Relaxed structures from a DFT study of atomic Cl adsorbed on hydroxylated monoclinic ZrO2(-111), with 4.5 bridging OH per nm²

They can include metastable forms and reference structures, such as a clean host or a free molecule. Learned potentials proposed many of the starting structures, and made any amorphous part.

A slab (ClH12O78Zr36, net moment 1 μB), relaxed in r2SCAN+rVV10 with the first 45 atoms held:
127
Lattice="11.9703 0 0 -4.9808 11.1149 0 0 0 27" pbc="T T F"
H 0.136 2.003 5.001
H 6.455 5.707 5.001
H 0.808 9.414 5
H 7.439 2.711 5.131
H 1.79 6.416 5.131
H -3.862 10.115 5.135
O -0.314 2.757 5.399
O 6.005 6.461 5.4
O 0.357 10.167 5.4
O 7.946 3.331 5.665
O 2.297 7.037 5.664
O -3.355 10.739 5.665
O 10.665 0.424 6.316
O 5.014 4.129 6.315
O -0.636 7.834 6.316
O 4.149 0.677 6.63
O 8.146 0.699 6.563
Zr 9.684 2.355 6.648
O -1.501 4.382 6.631
O 2.496 4.404 6.561
Zr 4.033 6.059 6.648
O -3.155 8.109 6.562
O 4.819 8.087 6.63
Zr -1.617 9.764 6.647
Zr 3.741 2.632 7.046
Zr -1.91 6.337 7.046
Zr 4.411 10.042 7.046
Zr 6.226 0.108 7.101
Zr 0.575 3.813 7.1
Zr 6.894 7.518 7.101
O 1.75 2.014 7.175
O 8.07 5.719 7.178
O 2.42 9.424 7.178
Zr 0.501 0.4 7.405
Zr 6.821 4.106 7.405
Zr 1.17 7.811 7.405
O 5.89 2.14 7.743
O 0.24 5.845 7.743
O 6.559 9.55 7.743
O -0.659 2.231 8.026
O 5.661 5.936 8.027
O 0.011 9.641 8.027
O 8.57 3.07 8.241
O 2.919 6.775 8.241
O -2.731 10.48 8.24
O 3.797 3.008 8.988
O -1.851 6.728 8.982
O 4.464 10.429 8.994
O 6.695 0.199 9.33
O 1.036 3.895 9.309
O 7.349 7.608 9.317
O 0.241 0.319 9.544
O 6.562 4.016 9.547
O 0.914 7.729 9.548
Zr 5.566 2.028 9.845
Zr -0.088 5.735 9.84
Zr 6.221 9.447 9.855
O 4.247 0.466 10.005
O -1.407 4.173 9.993
O 4.912 7.871 10.016
Zr -0.281 2.341 10.163
Zr 6.035 6.044 10.166
Zr 0.391 9.757 10.171
Zr 8.623 3.562 10.26
Zr 2.967 7.255 10.264
Zr -2.682 10.973 10.262
O 9.745 1.731 10.437
O 4.09 5.423 10.413
O -1.555 9.142 10.423
Zr 8.445 0.152 10.617
Zr 2.771 3.858 10.582
Zr -2.879 7.578 10.57
O 1.769 1.876 10.892
O 8.096 5.586 10.875
O 2.452 9.286 10.9
O 7.306 1.995 11.131
O 1.645 5.688 11.103
O -3.996 9.413 11.105
O 4.537 2.875 11.44
O -1.118 6.588 11.428
O 5.212 10.283 11.46
O -0.208 2.885 12.177
O 6.093 6.527 12.194
O 0.45 10.262 12.195
O 9.011 3.689 12.39
O 3.328 7.323 12.387
O -2.308 11.081 12.395
O 8.121 0.059 12.744
O 2.446 3.753 12.692
O -3.205 7.47 12.672
Zr 1.51 1.791 13.042
Zr 7.847 5.5 13.018
Zr 2.191 9.183 13.026
O 6.583 3.888 13.233
O 0.279 0.164 13.272
Zr 7.726 2.109 13.318
Zr 2.117 5.783 13.329
O 0.936 7.591 13.262
Zr -3.522 9.503 13.318
Zr 4.585 3.257 13.377
Zr -1.058 6.997 13.357
Zr 5.296 10.58 13.459
O 9.917 1.581 13.643
Zr -1.304 3.661 13.759
O 0.167 5.211 13.794
O 4.191 5.208 13.796
Zr 4.963 7.203 13.788
O -1.456 8.945 13.769
O 6.523 8.87 13.836
Zr -0.678 10.96 13.79
O 5.841 1.51 13.871
O 3.324 1.755 14.108
O -2.337 5.526 14.131
O 3.99 9.085 14.078
O 0.327 2.582 14.747
O 6.714 6.25 14.762
O 1.068 9.982 14.758
O 8.702 3.132 14.975
O 2.982 6.807 15.034
O -2.622 10.537 15.035
H -0.045 1.86 15.279
H 7.218 6.856 15.315
H 1.59 10.567 15.316
H 2.533 7.556 15.442
H 1.927 0.157 15.484
H 8.269 3.845 15.458
Cl 10.116 0.434 15.881

A slab (ClH12O78Zr36, net moment 1 μB), relaxed in r2SCAN+rVV10 with the first 45 atoms held:
127
Lattice="11.9703 0 0 -4.9808 11.1149 0 0 0 27" pbc="T T F"
H 0.136 2.003 5.001
H 6.455 5.707 5.001
H 0.808 9.414 5
H 7.439 2.711 5.131
H 1.79 6.416 5.131
H -3.862 10.115 5.135
O -0.314 2.757 5.399
O 6.005 6.461 5.4
O 0.357 10.167 5.4
O 7.946 3.331 5.665
O 2.297 7.037 5.664
O -3.355 10.739 5.665
O 10.665 0.424 6.316
O 5.014 4.129 6.315
O -0.636 7.834 6.316
O 4.149 0.677 6.63
O 8.146 0.699 6.563
Zr 9.684 2.355 6.648
O -1.501 4.382 6.631
O 2.496 4.404 6.561
Zr 4.033 6.059 6.648
O -3.155 8.109 6.562
O 4.819 8.087 6.63
Zr -1.617 9.764 6.647
Zr 3.741 2.632 7.046
Zr -1.91 6.337 7.046
Zr 4.411 10.042 7.046
Zr 6.226 0.108 7.101
Zr 0.575 3.813 7.1
Zr 6.894 7.518 7.101
O 1.75 2.014 7.175
O 8.07 5.719 7.178
O 2.42 9.424 7.178
Zr 0.501 0.4 7.405
Zr 6.821 4.106 7.405
Zr 1.17 7.811 7.405
O 5.89 2.14 7.743
O 0.24 5.845 7.743
O 6.559 9.55 7.743
O -0.659 2.231 8.026
O 5.661 5.936 8.027
O 0.011 9.641 8.027
O 8.57 3.07 8.241
O 2.919 6.775 8.241
O -2.731 10.48 8.24
O 3.798 3.007 8.987
O -1.852 6.727 8.982
O 4.464 10.429 8.995
O 6.695 0.2 9.33
O 1.035 3.894 9.309
O 7.349 7.61 9.318
O 0.24 0.319 9.544
O 6.562 4.015 9.548
O 0.913 7.729 9.547
Zr 5.569 2.027 9.845
Zr -0.089 5.736 9.839
Zr 6.218 9.45 9.859
O 4.247 0.466 10.002
O -1.404 4.171 9.998
O 4.912 7.871 10.014
Zr -0.283 2.34 10.165
Zr 6.035 6.044 10.163
Zr 0.391 9.758 10.171
Zr 8.622 3.561 10.262
Zr 2.966 7.256 10.262
Zr -2.681 10.971 10.261
O 9.745 1.731 10.431
O 4.091 5.422 10.411
O -1.554 9.141 10.424
Zr 8.445 0.153 10.619
Zr 2.772 3.859 10.577
Zr -2.88 7.579 10.572
O 1.768 1.876 10.89
O 8.097 5.588 10.872
O 2.452 9.286 10.896
O 7.308 1.996 11.135
O 1.642 5.686 11.099
O -3.996 9.414 11.106
O 4.535 2.871 11.437
O -1.117 6.585 11.431
O 5.207 10.284 11.467
O -0.222 2.862 12.194
O 6.098 6.532 12.191
O 0.447 10.268 12.194
O 9.014 3.694 12.388
O 3.33 7.311 12.377
O -2.3 11.082 12.395
O 8.119 0.06 12.74
O 2.446 3.754 12.686
O -3.202 7.473 12.675
Zr 1.518 1.78 13.031
Zr 7.854 5.497 13.013
Zr 2.196 9.185 13.02
O 6.587 3.887 13.23
O 0.937 7.594 13.24
O 0.272 0.168 13.26
Zr 7.738 2.107 13.329
Zr 2.119 5.786 13.315
Zr -3.525 9.505 13.322
Zr 4.591 3.256 13.372
Zr -1.053 7.004 13.359
Zr 5.293 10.594 13.47
O 9.927 1.595 13.653
Zr -1.308 3.656 13.777
O 0.176 5.226 13.844
O 4.191 5.205 13.8
Zr 4.968 7.199 13.781
O -1.453 8.948 13.786
Zr -0.674 10.961 13.793
O 5.839 1.511 13.868
O 6.529 8.882 13.862
O 3.997 9.064 14.047
O 3.319 1.766 14.12
O -2.327 5.526 14.124
O 0.385 2.602 14.746
O 6.721 6.249 14.758
O 1.079 9.984 14.753
O 8.705 3.179 14.971
O 2.968 6.802 15.031
O -2.648 10.547 15.03
H 7.222 6.873 15.295
H 1.622 10.57 15.294
H 0.896 3.115 15.379
H 8.272 3.91 15.424
H 2.52 7.555 15.433
H 1.863 0.16 15.453
Cl 9.646 0.42 15.812
